Relaxed structures: amorphous Hf39Ti38Al23 oxide

A learned potential made each cell by melting and quenching, and DFT then relaxed it at 0 K.

A cell of the glass, with its volume free (Al8Hf13O64Ti13), relaxed in r2SCAN+rVV10:
98
Lattice="10.5341 0 0 0 10.5341 0 0 0 10.5341" pbc="T T T"
O 3.074 9.622 0.038
Hf 7.196 8.25 0.326
O 6.173 3.921 0.402
Al 9.293 0.339 0.631
O 2.686 2.018 0.666
O 0.509 3.111 0.737
O 3.655 5.987 0.66
O 8.969 7.344 0.726
Hf 2.18 4.267 0.855
O 8.358 1.738 0.957
Ti 3.588 8.129 0.991
O 8.75 4.391 1.328
O 6.582 6.363 1.25
Ti 0.182 8.073 1.277
Al 7.5 3.125 1.412
O 4.747 0.66 1.501
Ti 5.096 5.213 1.513
O 10.098 9.663 1.708
O 7.135 9.427 1.914
O 3.895 3.725 2.032
O 1.956 8.155 2.076
Hf 8.416 6.141 2.307
Ti 3.408 1.581 2.426
O 4.644 8.525 2.352
O 2.353 0.208 2.656
O 10.302 6.9 2.723
O 1.732 5.055 2.839
O 6.684 3.493 2.933
Ti 5.842 10.161 2.875
O 4.63 5.844 3.216
O 7.373 0.862 3.721
O 7.314 7.037 3.737
O 10.491 1.491 3.765
O 4.763 1.194 3.904
Hf 1.804 9.338 3.914
O 2.581 2.558 3.972
Hf 3.336 4.49 4.045
O 9.071 5.218 4.095
Ti 0.364 5.66 4.085
Ti 6.314 2.323 4.245
Hf 5.325 7.444 4.389
O 5.869 9.332 4.451
O 3.178 8.078 4.61
O 10.406 9.387 4.597
Hf 9.085 0.429 4.753
Ti 0.867 2.317 5.061
O 4.798 3.368 5.093
O 0.637 4.07 5.06
Al 7.887 5.973 5.188
O 2.324 0.336 5.284
O 6.157 5.663 5.341
O 0.758 6.91 5.326
Ti 3.58 1.595 5.561
O 7.224 2.634 5.799
O 3.049 5.37 5.787
O 9.887 1.767 6.185
O 8.301 7.213 6.33
O 8.547 9.798 6.291
O 4.849 7.48 6.388
Hf 10.039 8.299 6.414
Hf 2.792 7.328 6.524
O 2.327 2.682 6.551
Hf 5.968 4.219 6.627
O 8.198 4.772 6.722
O 4.887 1.304 6.761
O 1.471 8.83 6.878
Hf 8.766 2.904 7.468
Ti 2.686 4.233 7.617
O 4.388 4.149 7.858
O 2.078 6.022 8.041
Al 8.306 6.273 7.965
O 10.041 6.735 7.998
O 6.248 9.812 7.97
Ti 6.067 1.165 8.129
O 8.052 1.106 8.157
Hf 5.47 7.965 8.231
O 10.085 9.411 8.212
O 6.779 3.151 8.291
O 6.3 5.838 8.258
O 3.427 8.379 8.273
Ti 8.283 9.781 8.272
O 7.603 7.872 8.787
Hf 1.682 9.54 8.823
O 2.448 0.892 8.934
O 10.196 3.058 8.902
Al 0.781 6.502 9.13
O 8.476 4.946 9.343
O 2.264 3.725 9.358
Al 6.747 4.539 9.412
O 5.163 1.265 9.575
Ti 1.127 2.034 9.793
O 1.047 8.009 10.048
O 0.222 0.514 10.115
O 8.22 9.899 10.149
O 5.246 8.094 10.253
Al 3.733 0.743 10.397
Al 9.815 4.211 10.402
O 0.586 5.473 10.529

A cell of the glass, with its volume free (Al8Hf13O64Ti13), relaxed in r2SCAN+rVV10:
98
Lattice="10.3824 0 0 0 10.3824 0 0 0 10.3824" pbc="T T T"
O 4.741 3.888 0.058
O 7.597 3.949 0.111
O 0.43 3.157 0.349
O 4.267 6.75 0.511
O 7.354 7.044 0.835
O 3.917 10.046 0.766
O 9.795 9.127 0.919
O 1.447 0.291 0.983
O 2.991 2.283 0.96
O 9.592 5.466 1.065
O 2.438 5.033 1.219
O 8.706 1.333 1.27
O 6.096 1.806 1.279
Ti 10.3 7.212 1.274
Hf 9.003 3.487 1.436
O 1.679 7.662 1.61
Ti 10.238 0.377 1.777
Ti 1.766 3.341 1.77
Al 3.157 6.6 1.934
Ti 2.839 9.447 1.963
Al 7.201 0.697 2.057
Hf 4.676 2.826 2.149
O 7.046 9.408 2.327
Al 7.574 7.811 2.425
O 0.172 2.424 2.624
O 3.999 8.151 2.611
O 5.505 4.491 2.775
O 9.253 7.369 2.884
O 8.118 3.951 3.141
O 2.837 3.204 3.301
O 2.828 0.211 3.369
O 6.594 6.861 3.538
O 0.022 10.297 3.576
O 7.767 1.279 3.716
O 0.795 5.433 3.737
O 3.397 6.139 3.665
O 5.09 1.635 3.955
Ti 6.777 4.926 3.978
Hf 4.853 7.53 4.383
Hf 9.731 1.86 4.484
Ti 9.82 6.558 4.541
O 1.176 7.666 4.689
O 5.015 9.436 4.759
Ti 3.761 0.313 4.916
Ti 2.064 5.983 4.917
Al 2.394 3.14 5.01
Ti 6.628 1.811 5.058
O 8.46 5.495 5.135
O 0.697 3.033 5.168
O 6.095 3.672 5.242
Ti 0.464 9.335 5.232
O 9.245 8.177 5.469
O 3.14 4.567 5.75
O 5.663 5.989 5.722
O 8.343 2.627 5.838
O 2.143 9.774 5.785
O 3.175 1.891 5.895
O 9.921 0.441 5.969
O 3.704 7.438 6.179
O 0.461 5.723 6.264
O 6.851 0.634 6.437
Al 4.863 4.417 6.414
Hf 8.878 4.457 6.887
O 6.622 8.341 6.906
Al 8.367 8.121 6.996
O 4.164 0 7.064
Ti 5.371 7.006 7.377
Hf 8.79 1.16 7.541
O 10.01 2.819 7.502
O 4.977 2.972 7.498
O 0.718 8.375 7.496
Al 3.725 1.711 7.607
Hf 2.803 8.749 7.558
O 8.752 6.549 7.692
O 4.583 5.39 7.952
O 7.292 4.272 8.054
O 8.761 9.481 8.061
Hf 0.675 6.289 8.192
Hf 5.948 10.132 8.161
O 4.658 8.363 8.552
O 2.321 1.975 8.708
O 1.852 4.535 8.713
O 2.475 6.976 8.749
O 7.233 1.354 8.819
O 9.808 4.744 8.827
Ti 0.758 2.987 8.93
O 6.459 6.677 8.996
O 10.151 0.995 9.106
O 2.136 9.843 9.125
O 4.647 1.167 9.174
Hf 6.113 2.946 9.3
Hf 0.117 9.437 9.273
Hf 3.485 5.297 9.65
Hf 8.195 5.765 9.664
O 10.068 7.288 9.768
O 6.519 9.377 9.94
Al 2.997 0.834 10.091
Ti 5.822 7.815 10.305

A cell of the glass, with its volume free (Al8Hf13O64Ti13), relaxed in r2SCAN+rVV10:
98
Lattice="10.3937 0 0 0 10.3937 0 0 0 10.3937" pbc="T T T"
O 8.555 2.453 0.092
O 7.086 9.245 0.19
O 5.891 1.406 0.406
O 2.781 7.059 0.564
Al 2.181 3.681 0.659
Hf 4.204 0.394 1.043
O 3.594 2.5 1.035
O 0.497 1.45 1.141
Ti 4.032 5.991 1.079
O 7.431 6.315 1.154
Ti 9.593 2.677 1.537
O 0.531 4.082 1.58
Ti 1.403 8.368 1.604
O 0.2 7.075 1.748
Hf 6.948 8.251 1.907
O 5.443 4.405 1.984
O 2.854 4.736 2.093
O 5.055 7.14 2.176
O 3.034 9.426 2.195
O 8.223 3.871 2.422
O 5.586 9.65 2.456
Ti 6.985 5.203 2.646
O 8.491 8.981 2.829
O 0.726 9.732 2.804
O 8.871 1.422 2.932
Hf 0.977 5.613 2.938
Hf 4.057 3.122 3.024
O 4.021 1.08 3.085
O 2.309 7.23 3.109
Ti 3.974 8.07 3.329
O 2.038 2.383 3.413
O 6.071 2.142 3.642
O 7.14 6.898 3.563
Al 9.594 10.236 3.559
Al 5.471 0.329 3.899
Hf 2.241 0.238 3.988
Ti 7.853 2.655 3.994
O 9.746 6.071 4.178
Ti 8.696 7.543 4.378
O 7.122 4.465 4.596
O 1.86 4.805 4.646
O 4.067 9.56 4.631
O 9.688 3.494 4.717
O 4.386 4.157 4.69
O 4.201 7.006 4.85
O 0.231 0.896 4.875
O 9.587 9.034 4.935
O 6.667 10.106 4.991
Hf 1.182 2.881 5.139
Al 3.384 5.45 5.459
O 1.759 9.198 5.607
O 2.604 1.396 5.661
O 7.621 2.279 5.784
Hf 8.875 4.877 6.006
Hf 5.796 3.654 6.122
O 8.227 6.965 6.104
Hf 3.485 8.41 6.347
O 5.104 1.787 6.459
Hf 0.129 9.973 6.546
O 2.51 6.549 6.554
Hf 6.864 0.621 6.704
O 1.95 3.348 7.043
O 4.412 4.942 7.017
O 0.054 5.552 6.998
O 8.512 9.792 7.116
O 7.281 4.47 7.266
Al 8.554 8.025 7.509
Hf 3.138 1.559 7.614
O 9.579 3.284 7.553
O 10.321 8.148 7.613
O 3.617 10.022 7.617
Al 1.105 6.846 7.673
O 4.933 7.669 7.668
O 1.069 0.724 7.953
Ti 0.772 4.065 8.235
O 7.349 1.806 8.415
O 2.483 7.921 8.355
O 6.302 10.012 8.404
Hf 3.724 6.096 8.527
O 4.481 2.643 8.687
Ti 8.181 3.542 8.814
O 7.509 7.375 8.773
O 1.684 5.589 8.851
Ti 5.843 8.421 9.128
Al 2.879 9.381 9.231
O 8.866 5.064 9.461
O 1.305 2.982 9.64
O 9.319 0.178 9.701
Ti 7.537 0.608 9.822
O 2.855 0.713 9.804
O 6.516 4.237 9.751
Al 7.263 5.907 9.822
Ti 0.693 0.673 9.902
O 5.319 6.54 9.922
O 3.674 4.614 10.107
Ti 5.124 3.137 10.2
O 4.403 9.131 10.172
O 1.307 9.302 10.326

A cell of the glass, with its volume free (Al8Hf13O64Ti13), relaxed in r2SCAN+rVV10:
98
Lattice="10.325 0 0 0 10.325 0 0 0 10.325" pbc="T T T"
O 1.302 4.085 0.018
O 6.171 5.712 0.002
O 8.786 5.051 0.138
Al 5.414 3.979 0.243
Hf 10.115 8.238 0.188
Hf 3.76 0.536 0.27
O 1.147 6.661 0.407
Hf 7.054 9.209 0.65
Al 2.659 7.683 0.772
Ti 10.319 5.218 0.871
O 5.185 2.259 1.048
Al 7.683 6.224 1.087
O 7.52 0.973 1.253
O 8.976 9.474 1.28
Hf 1.301 2.479 1.396
O 5.28 10.064 1.384
O 1.422 8.884 1.456
O 4.453 4.634 1.644
O 9.331 6.804 1.882
O 6.415 7.568 1.945
O 2.678 1.016 1.958
O 3.946 7.467 1.963
O 10.196 3.867 2.15
Al 5.194 6.148 2.185
O 0.19 1.117 2.432
Ti 6.085 1.561 2.449
O 6.995 5.148 2.399
Ti 8.772 0.536 2.868
O 2.227 3.665 2.862
O 7.905 2.362 3.03
Hf 4.999 8.912 3.041
Ti 1.58 10.096 3.058
O 7.186 9.812 3.247
Al 3.997 4.082 3.352
O 5.675 3.134 3.541
O 10.287 9.107 3.629
O 1.034 6.279 3.717
Ti 9.81 7.379 3.656
O 3.093 9.136 3.724
O 5.064 0.659 3.836
Ti 7.454 4.068 3.802
Ti 0.609 4.432 3.833
O 4.657 5.722 3.916
O 9.094 5.057 4.241
O 8.218 7.522 4.542
O 1.881 0.67 4.731
O 8.789 0.659 4.803
O 0.162 2.784 4.782
O 3.747 3.16 4.899
O 5.58 8.405 4.879
Hf 5.372 1.994 5.395
O 1.711 4.579 5.398
O 6.752 5.19 5.357
Hf 7.5 9.319 5.385
O 7.351 2.709 5.526
O 3.295 7.3 5.632
Hf 2.043 2.508 5.788
Ti 1.739 6.379 5.835
Hf 5.266 6.625 5.751
Hf 3.177 9.595 5.783
O 10.28 7.1 5.928
Ti 9.211 2.134 5.967
Hf 8.476 6.011 6.135
O 6.263 0.261 6.446
O 3.665 1.237 6.526
O 9.031 4.048 6.623
O 7.043 7.494 6.793
O 1.641 9.08 6.792
O 8.881 9.409 6.822
O 0.473 1.621 7.066
O 5.472 3.128 7.134
Ti 10.312 8.583 7.406
O 4.336 9.043 7.398
Ti 7.29 3.569 7.461
O 2.538 3.297 7.63
O 1.856 6.037 7.561
O 8.312 2 7.79
O 4.945 6.424 7.803
O 7.556 5.372 7.96
Al 4.088 2.487 8.069
Al 5.734 10.02 8.09
O 9.968 7.366 8.642
Al 4.091 7.892 8.75
Ti 6.608 6.724 8.766
O 4.734 1.016 8.896
Ti 0.654 1.199 8.852
Hf 2.563 4.939 9.047
O 0.234 9.786 9.103
O 7.186 0.018 9.21
O 5.747 8.438 9.306
O 4.149 3.745 9.384
O 6.797 3.299 9.468
O 2.143 1.575 9.844
Hf 7.957 1.769 9.768
O 3.423 6.608 9.793
O 3.238 9.053 9.944
O 9.946 1.988 10.129
O 7.969 7.559 10.135
